Relaxed point defects in LiGe2Cu3O6 (C2/m)

Each is one defect in a periodic cell, named by the atoms that it adds and removes. Nearby atoms may have rearranged, and its site needn't be the most stable one. Unless it was free, the lattice is the bulk crystal's, which may come from another functional.

O in place of one Cu atom (Cu23Ge16Li8O49, charge -2, atomic moments summing to 1 μB), loosely relaxed in r2SCAN:
96
Lattice="-8.3478 0 -5.688 1.6849 -8.6893 -5.7113 -1.6849 -8.6893 5.7113" pbc="T T T"
Cu -7.499 -10.258 -8.547
Cu -4.954 -8.702 -8.516
Cu -5.585 -6.029 -8.484
O -0.175 -8.747 -6.79
O -7.641 -13.057 -6.708
O -4.947 -11.514 -6.684
O -7.432 -10.254 -6.699
O -2.449 -10.285 -6.721
O -5.117 -8.724 -6.67
O -2.445 -7.17 -6.734
O -4.95 -5.94 -6.666
O -7.605 -4.282 -6.648
O -7.439 -7.249 -6.513
Ge -3.327 -11.619 -5.705
Ge -5.824 -10.157 -5.674
Ge -0.828 -10.157 -5.729
Li -8.332 -8.69 -5.665
Li -3.327 -8.706 -5.702
Ge -0.808 -7.258 -5.745
Ge -8.292 -5.835 -5.727
Ge -3.331 -5.829 -5.71
Li -5.829 -4.365 -5.684
Ge -8.347 -2.906 -5.658
Li -5.872 -13.067 -5.641
Ge -5.848 -7.257 -5.646
O 0.79 -7.254 -4.887
O -6.785 -14.611 -4.667
O -4.023 -13.054 -4.682
O -6.735 -11.493 -4.682
O -1.706 -11.515 -4.723
O -4.202 -10.285 -4.687
O 0.779 -10.259 -4.707
O -1.538 -8.726 -4.729
O -4.208 -7.166 -4.672
O -1.717 -5.935 -4.743
O -4.019 -4.353 -4.695
O -6.732 -2.765 -4.656
O -6.478 -8.748 -4.608
O -6.704 -5.857 -4.624
Cu -4.205 -15.87 -2.853
Cu -1.667 -14.526 -2.88
Cu -1.664 -11.502 -2.88
Cu -1.711 -8.697 -2.884
Cu -1.273 -5.977 -2.896
O 0.762 -5.914 -2.894
Cu -4.184 -4.369 -2.855
Cu -1.638 -2.825 -2.862
Cu -4.128 -13.041 -2.839
Cu -6.712 -11.502 -2.833
Cu -9.187 -10.205 -2.838
Cu -4.156 -10.236 -2.846
Cu -6.645 -8.72 -2.788
Cu -9.188 -7.172 -2.833
Cu -4.107 -7.157 -2.839
Cu -6.681 -5.832 -2.801
Cu -9.179 -4.38 -2.836
Cu -6.68 -2.824 -2.817
Cu -4.183 -1.549 -2.85
O -1.639 -14.547 -1.055
O -4.324 -13.041 -1.007
O -6.633 -11.475 -0.984
O -1.608 -11.445 -1.041
O -4.127 -10.252 -1.002
O -9.134 -10.236 -0.98
O -6.819 -8.686 -0.959
O -1.81 -8.691 -1.031
O -9.11 -7.137 -1.013
O -4.114 -7.141 -0.998
O -6.631 -5.9 -0.963
O -1.572 -5.915 -1.005
O -4.318 -4.37 -1.011
O -1.604 -2.809 -1.012
Ge -0.05 -14.516 0.042
Li -2.511 -13.05 -0.007
Ge -5.014 -11.599 0.007
Ge 0.01 -11.591 -0.041
Ge -7.528 -10.133 0.034
Ge -2.502 -10.131 -0.015
Li -5.017 -8.69 0.009
Ge -7.559 -7.228 0.046
Ge -2.48 -7.23 -0.016
Ge -5.016 -5.813 0.012
Li -2.475 -4.377 -0.037
O -0.733 -12.953 0.95
O -3.395 -11.477 0.999
O -5.903 -10.255 1.018
O -0.893 -10.229 0.993
O -3.216 -8.689 0.983
O -5.919 -7.142 1.022
O -0.922 -7.139 1.034
O -3.404 -5.901 0.994
O -0.696 -4.371 1.011
O -8.224 -8.697 1.054
Cu -3.384 -8.722 2.812
Cu -0.852 -12.784 2.858
Li -1.694 -8.693 5.677

O in place of one Ge atom (Cu24Ge15Li8O49, charge -2, atomic moments summing to 1.9 μB), loosely relaxed in r2SCAN:
96
Lattice="-8.3478 0 -5.688 1.6849 -8.6893 -5.7113 -1.6849 -8.6893 5.7113" pbc="T T T"
Cu -7.498 -10.199 -8.527
Cu -5.013 -8.699 -8.539
O -7.569 -12.917 -6.744
O -4.934 -11.464 -6.69
O -7.462 -10.193 -6.677
O -2.436 -10.243 -6.7
O -5.157 -8.687 -6.689
O -0.129 -8.702 -6.747
O -2.57 -7.192 -6.724
O -7.458 -7.123 -6.686
O -4.984 -5.889 -6.671
O -7.633 -4.341 -6.667
Ge -0.893 -7.216 -5.845
Li -5.968 -13.104 -5.714
Ge -3.34 -11.587 -5.691
Ge -5.876 -10.151 -5.683
Ge -0.817 -10.129 -5.708
Li -3.363 -8.702 -5.686
Ge -5.859 -7.248 -5.673
Ge -3.359 -5.797 -5.693
Li -5.845 -4.338 -5.67
Ge -8.342 -2.886 -5.671
O -3.997 -13.033 -4.676
O -6.733 -11.468 -4.66
O -1.714 -11.461 -4.699
O -4.234 -10.242 -4.685
O 0.791 -10.228 -4.701
O -6.545 -8.681 -4.656
O -1.506 -8.665 -4.726
O 0.734 -7.202 -4.693
O -4.25 -7.138 -4.677
O -6.751 -5.898 -4.67
O -1.752 -5.932 -4.713
O -4.042 -4.348 -4.672
O -6.737 -2.785 -4.67
O -6.463 -14.6 -4.57
Cu -4.202 -15.868 -2.871
Cu -1.715 -14.609 -2.891
Cu -1.658 -11.494 -2.854
Cu -1.64 -8.664 -2.879
Cu -1.657 -5.884 -2.874
Cu -1.649 -2.805 -2.851
Cu -6.578 -14.61 -2.799
Cu -4.178 -13.045 -2.836
Cu 0.836 -12.974 -2.84
Cu -6.684 -11.498 -2.822
Cu -4.185 -10.232 -2.839
Cu -6.672 -8.703 -2.806
Cu -9.13 -7.186 -2.85
Cu -4.188 -7.164 -2.844
Cu 0.831 -7.155 -2.842
Cu -6.693 -5.86 -2.826
Cu -4.182 -4.34 -2.833
Cu -6.701 -2.818 -2.822
Cu -4.173 -1.537 -2.832
O -1.893 -14.587 -1.125
O -8.992 -7.376 -1.088
O -4.358 -13.042 -0.994
O -6.63 -11.493 -0.972
O -1.631 -11.467 -1.021
O -9.122 -10.274 -0.993
O -4.115 -10.253 -0.996
O -6.735 -8.731 -0.96
O -1.811 -8.676 -1.039
O -4.102 -7.125 -1.016
O -6.597 -5.896 -0.994
O -1.599 -5.888 -1.027
O -4.306 -4.336 -0.995
O -1.604 -2.784 -0.999
Li -2.413 -13.096 -0.017
Ge -0.003 -11.693 -0.008
Ge -5.012 -11.586 0.019
Ge -7.514 -10.126 0.022
Ge -2.481 -10.147 0.001
Li -5.006 -8.692 0.012
Li -0.004 -8.711 -0.003
Ge -7.559 -7.224 0.006
Ge -2.5 -7.239 -0.021
Ge -5.018 -5.801 0.015
Ge -0.007 -5.781 0.009
Li -2.511 -4.338 0.002
O -0.184 -14.85 0.427
O -3.42 -11.463 1.017
O -5.911 -10.265 1.041
O -0.889 -10.183 0.983
O -8.222 -8.71 1.044
O -3.201 -8.682 0.989
O -5.843 -7.178 0.994
O -0.903 -7.116 0.993
O -3.376 -5.891 0.979
O -0.716 -4.334 1.015
O -0.875 -12.824 1.13
Cu -0.839 -10.196 2.834
Cu -3.336 -8.691 2.832
Cu -0.874 -12.913 2.899
Li -1.649 -8.655 5.575

O in place of one Ge atom (Cu24Ge15Li8O49, charge -4), loosely relaxed in r2SCAN:
96
Lattice="-8.3478 0 -5.688 1.6849 -8.6893 -5.7113 -1.6849 -8.6893 5.7113" pbc="T T T"
Cu -7.498 -10.237 -8.547
Cu -5.006 -8.65 -8.549
Cu -7.097 -6.831 -8.386
O -7.545 -12.872 -6.788
O -2.455 -10.287 -6.758
O -0.189 -8.734 -6.794
O -4.94 -11.461 -6.721
O -7.458 -10.165 -6.699
O -5.153 -8.664 -6.693
O -2.553 -7.162 -6.735
O -4.965 -5.862 -6.663
O -7.63 -4.328 -6.682
O -7.459 -7.12 -6.625
Li -5.957 -13.075 -5.772
Li -3.371 -8.702 -5.756
Ge -0.863 -7.21 -5.83
Ge -3.341 -11.594 -5.723
Ge -5.876 -10.138 -5.709
Ge -0.846 -10.129 -5.729
Ge -5.844 -7.224 -5.657
Ge -8.35 -5.764 -5.673
Ge -3.342 -5.779 -5.707
Li -5.839 -4.31 -5.691
O -1.703 -8.764 -4.789
O -3.971 -13.021 -4.695
O -1.717 -11.498 -4.735
O -6.726 -11.443 -4.684
O 0.762 -10.274 -4.717
O -4.239 -10.246 -4.718
O -6.531 -8.669 -4.659
O -4.242 -7.123 -4.683
O -6.734 -5.856 -4.664
O -1.772 -5.9 -4.719
O -4.04 -4.321 -4.691
O -6.734 -2.765 -4.703
O -6.338 -14.467 -4.594
O 0.328 -7.658 -4.516
O -8.469 -15.476 -4.434
Cu -4.19 -15.837 -2.886
Cu -1.695 -14.619 -2.87
Cu -4.195 -13.046 -2.858
Cu 0.834 -12.958 -2.872
Cu -1.663 -11.5 -2.887
Cu -4.174 -10.222 -2.872
Cu -1.78 -8.712 -2.939
Cu -4.162 -7.161 -2.854
Cu -1.657 -5.849 -2.885
Cu -4.177 -4.337 -2.854
Cu -6.706 -2.79 -2.855
Cu -1.626 -2.808 -2.879
Cu -4.183 -1.549 -2.877
Cu -6.51 -14.503 -2.815
Cu -6.68 -11.514 -2.848
Cu -6.677 -8.69 -2.817
Cu -9.127 -7.186 -2.845
Cu -6.674 -5.839 -2.831
O -1.802 -14.609 -1.084
O -1.625 -11.446 -1.053
O -1.812 -8.658 -1.078
O -9.027 -7.31 -1.075
O -4.339 -13.02 -1.009
O -6.629 -11.476 -0.997
O -9.13 -10.245 -1.012
O -4.112 -10.235 -1.027
O -6.743 -8.703 -0.983
O -4.09 -7.118 -1.029
O -6.575 -5.885 -1.016
O -1.588 -5.882 -1.036
O -4.304 -4.352 -1.017
O -1.611 -2.794 -1.029
Li -0.001 -17.182 0.003
Li -2.357 -13.122 -0.019
Ge -0.003 -11.701 -0.015
Ge -5.004 -11.57 -0.008
Ge -7.515 -10.087 -0.012
Ge -2.471 -10.134 -0.029
Li -5.019 -8.674 -0.019
Li 0.001 -8.695 -0.033
Ge -2.495 -7.228 -0.033
Ge -7.627 -7.142 0.028
Ge -5.021 -5.811 0.017
Li -2.513 -4.338 -0.02
Ge 0.001 -2.866 -0.018
O -3.415 -11.441 0.99
O -5.899 -10.249 1.001
O -0.886 -10.134 0.953
O -8.182 -8.699 1.038
O -3.201 -8.675 0.961
O -5.813 -7.192 0.979
O -0.901 -7.109 0.99
O -3.367 -5.888 0.984
O -0.718 -4.328 0.991
O -0.865 -12.794 1.094
Cu -0.852 -10.161 2.81
Cu -3.361 -8.704 2.802
Cu -0.855 -12.915 2.865

O in place of one Ge atom (Cu24Ge15Li8O49, charge -6), loosely relaxed in r2SCAN:
96
Lattice="-8.3478 0 -5.688 1.6849 -8.6893 -5.7113 -1.6849 -8.6893 5.7113" pbc="T T T"
Cu -4.833 -8.856 -8.558
O -5.87 -7.264 -8.118
O -7.566 -12.879 -6.814
O -0.165 -8.715 -6.777
O -4.941 -11.546 -6.696
O -2.44 -10.301 -6.736
O -7.455 -10.189 -6.694
O -4.949 -8.901 -6.662
O -7.727 -7.169 -6.651
O -2.506 -7.141 -6.734
O -4.887 -5.619 -6.685
O -7.679 -4.335 -6.709
Ge -5.844 -7.239 -6.185
Li -5.97 -13.091 -5.812
Ge -0.758 -7.157 -5.772
Ge -3.341 -11.612 -5.711
Ge -5.86 -10.165 -5.68
Ge -0.843 -10.105 -5.722
Li -8.334 -8.699 -5.653
Li -3.341 -8.668 -5.667
Ge -3.327 -5.767 -5.711
Li -5.847 -4.328 -5.636
O -6.52 -8.655 -4.778
O -1.646 -8.733 -4.764
O -4.295 -7.103 -4.81
O -6.756 -5.885 -4.787
O -6.472 -14.474 -4.687
O -3.99 -13.056 -4.71
O -6.741 -11.47 -4.685
O -1.707 -11.498 -4.724
O -4.226 -10.321 -4.659
O 0.777 -10.24 -4.725
O -1.77 -5.88 -4.708
O -4.009 -4.285 -4.659
O -6.738 -2.773 -4.719
O 0.601 -7.319 -4.649
Cu -4.244 -7.16 -2.958
Cu -4.199 -15.841 -2.892
Cu -1.784 -14.594 -2.907
Cu -6.513 -14.335 -2.876
Cu -4.245 -13.068 -2.854
Cu 0.825 -12.922 -2.891
Cu -1.669 -11.488 -2.877
Cu 0.84 -10.178 -2.858
Cu -6.648 -8.652 -2.924
Cu -1.646 -8.643 -2.908
Cu 0.555 -7.236 -2.853
Cu -6.654 -5.912 -2.946
Cu -1.647 -5.887 -2.867
Cu -6.687 -2.78 -2.85
Cu -1.65 -2.786 -2.863
Cu -4.248 -1.493 -2.871
Cu -6.665 -11.63 -2.848
Cu -4.156 -10.263 -2.838
Cu -4.137 -4.316 -2.841
O -1.829 -14.551 -1.137
O -6.757 -8.709 -1.068
O -9.078 -7.337 -1.06
O -4.123 -7.124 -1.09
O -6.598 -5.906 -1.098
O -4.268 -12.972 -0.976
O -6.618 -11.472 -0.995
O -1.634 -11.428 -1.041
O -9.133 -10.266 -1.035
O -4.118 -10.215 -1.006
O -1.841 -8.652 -1.046
O -1.68 -5.834 -1.003
O -4.3 -4.358 -1.018
O -1.622 -2.779 -1.018
Ge -7.511 -10.086 -0.056
Li -5.049 -8.669 -0.062
Li -2.378 -13.1 -0.033
Ge -0.002 -11.711 -0.026
Ge -5.002 -11.563 0.007
Ge -2.482 -10.116 -0.013
Ge -2.539 -7.215 -0.043
Ge -7.655 -7.145 0.001
Ge -5.063 -5.821 -0.037
Ge -0.042 -5.778 0.022
Li -2.532 -4.329 -0.009
Ge -0.001 -2.868 -0.027
Li -0.019 -17.186 0.052
O -5.872 -7.187 0.945
O -3.41 -11.411 1.011
O -5.903 -10.221 0.986
O -0.896 -10.145 0.962
O -8.19 -8.724 0.992
O -3.246 -8.661 0.966
O -0.993 -7.074 1.038
O -3.442 -5.899 0.958
O -0.74 -4.305 0.984
O -0.851 -12.84 1.069
Cu -0.884 -12.943 2.844
Cu -0.855 -10.178 2.805
Cu -3.393 -8.674 2.813
Cu -0.863 -7.176 2.868

O in place of one Ge atom (Cu24Ge15Li8O49, charge -1, atomic moments summing to 0.8 μB), loosely relaxed in r2SCAN:
96
Lattice="-8.3478 0 -5.688 1.6849 -8.6893 -5.7113 -1.6849 -8.6893 5.7113" pbc="T T T"
Cu -7.495 -10.206 -8.525
Cu -5.012 -8.701 -8.538
Cu -7.503 -7.156 -8.523
O -7.569 -12.914 -6.757
O -0.127 -8.701 -6.754
O -4.933 -11.463 -6.695
O -7.461 -10.192 -6.675
O -2.43 -10.246 -6.698
O -5.154 -8.686 -6.69
O -2.581 -7.196 -6.725
O -7.461 -7.126 -6.678
O -4.989 -5.889 -6.665
O -7.636 -4.34 -6.672
Ge -0.906 -7.225 -5.86
Li -5.979 -13.108 -5.713
Ge -3.344 -11.585 -5.689
Ge -5.872 -10.151 -5.686
Ge -0.813 -10.13 -5.706
Li -3.37 -8.705 -5.688
Ge -5.861 -7.253 -5.668
Ge -3.362 -5.792 -5.689
Li -5.846 -4.336 -5.669
Ge -8.342 -2.885 -5.672
O -3.997 -13.031 -4.669
O -6.737 -11.467 -4.658
O -1.712 -11.461 -4.698
O -4.233 -10.239 -4.681
O 0.795 -10.226 -4.701
O -1.498 -8.661 -4.724
O 0.758 -7.169 -4.692
O -4.252 -7.132 -4.673
O -6.754 -5.898 -4.666
O -1.748 -5.944 -4.717
O -4.036 -4.347 -4.665
O -6.739 -2.788 -4.67
O -6.471 -14.609 -4.559
O -6.545 -8.686 -4.649
Cu -4.209 -15.854 -2.872
Cu -1.728 -14.628 -2.898
Cu -1.653 -11.485 -2.855
Cu -1.648 -8.663 -2.879
Cu -1.652 -5.895 -2.877
Cu -1.64 -2.798 -2.855
Cu -6.571 -14.623 -2.789
Cu -4.18 -13.045 -2.835
Cu 0.824 -12.951 -2.846
Cu -6.686 -11.485 -2.821
Cu -4.186 -10.23 -2.838
Cu -6.672 -8.703 -2.802
Cu -9.134 -7.175 -2.846
Cu -4.19 -7.158 -2.842
Cu -6.7 -5.875 -2.825
Cu -4.182 -4.338 -2.831
Cu -6.701 -2.811 -2.824
Cu -4.174 -1.545 -2.829
O -1.895 -14.596 -1.133
O -8.997 -7.36 -1.085
O -4.355 -13.044 -0.998
O -6.631 -11.49 -0.973
O -1.629 -11.464 -1.022
O -9.117 -10.275 -0.998
O -4.122 -10.251 -0.996
O -6.74 -8.728 -0.957
O -1.814 -8.676 -1.039
O -4.104 -7.115 -1.015
O -6.603 -5.9 -0.996
O -1.597 -5.89 -1.03
O -4.311 -4.334 -0.996
O -1.6 -2.781 -1.006
Li -9.987 -8.663 -0.126
Li -2.403 -13.097 -0.024
Ge -0.002 -11.69 -0.013
Ge -5.009 -11.589 0.019
Ge -7.511 -10.128 0.028
Ge -2.487 -10.146 -0.005
Li -5.008 -8.692 0.013
Li -0.008 -8.713 -0.001
Ge -7.56 -7.227 0.011
Ge -2.501 -7.239 -0.022
Ge -5.022 -5.796 0.016
Ge -0.009 -5.781 0.01
Li -2.51 -4.336 -0.004
O -0.179 -14.858 0.445
O -3.412 -11.465 1.016
O -5.909 -10.272 1.045
O -0.89 -10.194 0.98
O -8.222 -8.714 1.045
O -3.206 -8.682 0.988
O -5.843 -7.172 0.998
O -0.905 -7.115 0.998
O -3.375 -5.887 0.977
O -0.721 -4.332 1.014
O -0.856 -12.843 1.124
Cu -0.836 -10.199 2.831
Cu -3.33 -8.692 2.828
Cu -0.863 -12.915 2.894

O in place of one Ge atom (Cu24Ge15Li8O49, charge -3, atomic moments summing to 1 μB), loosely relaxed in r2SCAN:
96
Lattice="-8.3478 0 -5.688 1.6849 -8.6893 -5.7113 -1.6849 -8.6893 5.7113" pbc="T T T"
Cu -7.5 -10.262 -8.544
Cu -4.975 -8.692 -8.549
Cu -7.081 -6.734 -8.471
O -7.551 -12.883 -6.78
O -2.451 -10.277 -6.75
O -0.171 -8.724 -6.766
O -4.938 -11.46 -6.719
O -7.46 -10.173 -6.699
O -5.156 -8.665 -6.705
O -2.557 -7.162 -6.738
O -7.446 -7.092 -6.693
O -4.968 -5.867 -6.682
O -7.633 -4.325 -6.689
Li -5.958 -13.078 -5.766
Ge -0.876 -7.216 -5.814
Li -8.337 -17.221 -5.712
Ge -3.342 -11.591 -5.719
Ge -5.88 -10.14 -5.71
Ge -0.846 -10.131 -5.721
Li -3.372 -8.703 -5.747
Ge -5.852 -7.229 -5.672
Ge -3.346 -5.78 -5.703
Li -5.844 -4.312 -5.692
O -1.678 -8.741 -4.777
O -3.975 -13.022 -4.69
O -1.721 -11.489 -4.725
O -6.727 -11.446 -4.68
O 0.765 -10.267 -4.713
O -4.243 -10.242 -4.716
O -6.545 -8.664 -4.673
O -4.253 -7.119 -4.689
O -6.741 -5.869 -4.679
O -1.775 -5.906 -4.712
O -4.046 -4.327 -4.695
O -6.736 -2.769 -4.702
O -6.348 -14.484 -4.586
O -8.454 -15.427 -4.516
O 0.375 -7.614 -4.482
Cu -4.169 -15.845 -2.884
Cu -1.692 -14.626 -2.856
Cu -4.166 -13.035 -2.854
Cu 0.831 -12.969 -2.867
Cu -1.661 -11.501 -2.877
Cu -4.175 -10.214 -2.869
Cu -1.796 -8.715 -2.929
Cu -4.172 -7.16 -2.855
Cu -1.693 -5.847 -2.878
Cu -4.183 -4.338 -2.853
Cu -6.705 -2.807 -2.853
Cu -1.648 -2.801 -2.873
Cu -4.179 -1.555 -2.872
Cu -6.473 -14.532 -2.816
Cu -6.672 -11.482 -2.847
Cu -6.688 -8.679 -2.823
Cu -9.122 -7.183 -2.847
Cu -6.677 -5.844 -2.837
O -1.798 -14.627 -1.067
O -1.819 -8.664 -1.072
O -9.027 -7.312 -1.074
O -4.347 -13.027 -1.013
O -6.629 -11.477 -1
O -1.629 -11.455 -1.042
O -9.132 -10.25 -1.012
O -4.113 -10.239 -1.024
O -6.747 -8.704 -0.984
O -4.093 -7.118 -1.026
O -6.578 -5.888 -1.014
O -1.595 -5.885 -1.035
O -4.305 -4.349 -1.014
O -1.613 -2.79 -1.025
Li -0.004 -8.697 -0.054
Li -2.357 -13.126 -0.014
Ge -0.004 -11.703 -0.013
Ge -5.006 -11.571 -0.007
Ge -7.517 -10.094 -0.01
Ge -2.474 -10.137 -0.02
Li -5.017 -8.678 -0.016
Ge -7.612 -7.156 0.016
Ge -2.498 -7.235 -0.025
Ge -5.017 -5.808 0.017
Ge -0.007 -5.765 0.004
Li -2.516 -4.338 -0.009
Ge -0.003 -2.868 -0.012
O -3.42 -11.447 0.996
O -5.905 -10.252 1.005
O -0.885 -10.142 0.957
O -8.192 -8.7 1.04
O -3.2 -8.679 0.976
O -5.82 -7.19 0.984
O -0.89 -7.116 0.98
O -3.369 -5.893 0.993
O -0.717 -4.331 0.992
O -0.865 -12.801 1.107
Cu -0.854 -10.146 2.813
Cu -3.348 -8.695 2.822
Cu -0.867 -12.879 2.871

O in place of one Ge atom (Cu24Ge15Li8O49, charge -5, atomic moments summing to 1 μB), loosely relaxed in r2SCAN:
96
Lattice="-8.3478 0 -5.688 1.6849 -8.6893 -5.7113 -1.6849 -8.6893 5.7113" pbc="T T T"
Cu -4.868 -8.805 -8.568
O -5.937 -7.164 -8.182
O -7.558 -12.877 -6.809
O -0.158 -8.715 -6.771
O -4.943 -11.515 -6.701
O -2.445 -10.287 -6.738
O -7.457 -10.186 -6.693
O -4.998 -8.833 -6.679
O -7.719 -7.193 -6.65
O -2.495 -7.145 -6.732
O -4.876 -5.665 -6.696
O -7.677 -4.341 -6.712
Ge -5.864 -7.222 -6.099
Li -5.966 -13.088 -5.81
Ge -0.746 -7.164 -5.77
Ge -3.343 -11.601 -5.714
Ge -5.865 -10.15 -5.687
Ge -0.843 -10.107 -5.722
Li -3.345 -8.665 -5.681
Ge -3.315 -5.78 -5.707
Li -5.841 -4.327 -5.653
Li -8.345 -8.709 -5.639
O -1.64 -8.729 -4.758
O -6.522 -8.645 -4.765
O -4.291 -7.103 -4.794
O -6.746 -5.9 -4.799
O -6.455 -14.488 -4.675
O -3.995 -13.048 -4.706
O -6.736 -11.464 -4.68
O -1.714 -11.493 -4.724
O -4.231 -10.298 -4.673
O 0.775 -10.247 -4.719
O -1.757 -5.883 -4.702
O -4.01 -4.299 -4.67
O -6.738 -2.777 -4.719
O 0.611 -7.324 -4.636
Cu -4.166 -15.854 -2.891
Cu -1.763 -14.598 -2.903
Cu -6.481 -14.394 -2.875
Cu -4.188 -13.062 -2.853
Cu 0.828 -12.937 -2.888
Cu -1.66 -11.497 -2.877
Cu 0.837 -10.211 -2.855
Cu -1.684 -8.676 -2.909
Cu -6.654 -8.645 -2.912
Cu -4.244 -7.159 -2.945
Cu -6.653 -5.914 -2.945
Cu -1.684 -5.864 -2.867
Cu -6.695 -2.772 -2.853
Cu -1.652 -2.786 -2.864
Cu -4.246 -1.494 -2.872
Cu -6.679 -11.55 -2.849
Cu -4.163 -10.25 -2.847
Cu 0.543 -7.255 -2.84
Cu -4.152 -4.312 -2.847
O -1.82 -14.557 -1.132
O -6.757 -8.71 -1.059
O -1.843 -8.658 -1.052
O -9.075 -7.327 -1.065
O -4.122 -7.124 -1.086
O -6.596 -5.904 -1.094
O -4.279 -12.988 -0.99
O -6.621 -11.479 -1.004
O -1.632 -11.438 -1.041
O -9.132 -10.268 -1.03
O -4.119 -10.225 -1.013
O -1.672 -5.847 -1.014
O -4.308 -4.35 -1.02
O -1.623 -2.781 -1.018
Ge -7.513 -10.091 -0.05
Li -5.046 -8.675 -0.056
Li -0.014 -17.188 0.046
Li -2.366 -13.106 -0.031
Ge -0.003 -11.715 -0.022
Ge -5.002 -11.569 0.002
Ge -2.484 -10.126 -0.015
Ge -7.644 -7.155 -0.013
Ge -2.542 -7.223 -0.041
Ge -5.057 -5.817 -0.034
Ge -0.046 -5.78 0.012
Li -2.534 -4.33 -0.01
Ge -0.004 -2.871 -0.025
O -5.863 -7.185 0.947
O -3.413 -11.425 1.008
O -5.908 -10.234 0.986
O -0.899 -10.156 0.964
O -8.19 -8.719 0.99
O -3.24 -8.669 0.968
O -0.987 -7.077 1.028
O -3.434 -5.897 0.958
O -0.734 -4.316 0.984
O -0.836 -12.854 1.075
Cu -0.899 -12.923 2.846
Cu -0.863 -10.172 2.809
Cu -3.379 -8.68 2.817
Cu -0.858 -7.173 2.863

Li in place of one O atom (Cu24Ge16Li9O47, charge +1), loosely relaxed in r2SCAN:
96
Lattice="-8.3478 0 -5.688 1.6849 -8.6893 -5.7113 -1.6849 -8.6893 5.7113" pbc="T T T"
Cu -4.848 -8.689 -8.854
O -5.173 -8.689 -6.817
O -7.66 -13.051 -6.677
O -4.963 -11.496 -6.696
O -7.476 -10.263 -6.697
O -2.46 -10.257 -6.678
O -0.155 -8.689 -6.69
O -7.475 -7.115 -6.697
O -2.461 -7.121 -6.678
O -4.963 -5.883 -6.696
O -7.66 -4.327 -6.676
Li 1.574 -8.689 -5.76
Li -5.859 -13.047 -5.681
Ge -8.346 -11.593 -5.659
Ge -3.356 -11.592 -5.678
Ge -5.851 -10.123 -5.735
Ge -0.852 -10.142 -5.678
Li -3.359 -8.689 -5.723
Ge -5.851 -7.255 -5.735
Ge -0.852 -7.237 -5.678
Ge -8.346 -5.786 -5.659
Ge -3.355 -5.785 -5.678
Li -5.859 -4.332 -5.68
O -6.767 -14.581 -4.652
O -4.054 -13.039 -4.672
O -6.741 -11.46 -4.668
O -1.742 -11.486 -4.673
O -4.246 -10.236 -4.707
O 0.765 -10.238 -4.683
O -6.558 -8.689 -4.724
O -1.553 -8.689 -4.677
O -4.246 -7.142 -4.707
O 0.765 -7.141 -4.683
O -6.741 -5.919 -4.668
O -1.742 -5.892 -4.672
O -4.055 -4.34 -4.671
O -6.767 -2.797 -4.652
Cu -4.124 -10.318 -2.873
Cu -6.874 -8.689 -2.896
Cu -4.124 -7.062 -2.873
Cu -4.272 -15.731 -2.785
Cu -6.725 -14.563 -2.819
Cu -1.681 -14.565 -2.831
Cu -4.191 -13.03 -2.829
Cu 0.826 -13.04 -2.832
Cu -1.666 -11.521 -2.827
Cu -6.71 -11.447 -2.811
Cu -9.191 -10.202 -2.791
Cu 0.811 -10.223 -2.845
Cu -1.691 -8.689 -2.833
Cu -9.191 -7.177 -2.791
Cu 0.812 -7.155 -2.845
Cu -6.711 -5.932 -2.811
Cu -1.666 -5.858 -2.826
Cu -4.191 -4.35 -2.828
Cu 0.827 -4.339 -2.832
Cu -6.725 -2.816 -2.819
Cu -1.681 -2.815 -2.831
Cu -4.273 -1.648 -2.786
Li -5.051 -8.69 -1.149
O -1.635 -14.595 -0.985
O -4.341 -13.029 -0.986
O -1.614 -11.487 -0.978
O -6.651 -11.416 -0.953
O -4.105 -10.272 -1.011
O -6.893 -8.69 -1.019
O -1.83 -8.689 -0.987
O -4.105 -7.107 -1.011
O -6.651 -5.963 -0.953
O -1.614 -5.892 -0.978
O -4.342 -4.35 -0.985
O -1.635 -2.784 -0.985
O -9.173 -10.205 -0.929
O -9.173 -7.174 -0.929
Ge -0.027 -14.486 0.021
Li -2.523 -13.032 0.027
Ge -5.041 -11.589 0.019
Ge -2.494 -10.152 0.025
Li -0.006 -8.689 -0.015
Ge -2.495 -7.227 0.025
Ge -5.041 -5.791 0.019
Li -2.523 -4.347 0.027
Ge -0.027 -2.892 0.021
Ge -7.571 -10.088 0.11
Ge -7.571 -7.292 0.112
O -0.716 -13.036 1.037
O -3.433 -11.457 1.032
O -0.9 -10.254 1.04
O -0.901 -7.125 1.039
O -3.433 -5.921 1.032
O -0.715 -4.342 1.037
O -5.916 -10.261 1.08
O -3.158 -8.689 1.068
O -5.916 -7.118 1.081
Li -4.976 -8.69 1.301
Cu -3.121 -8.689 2.938
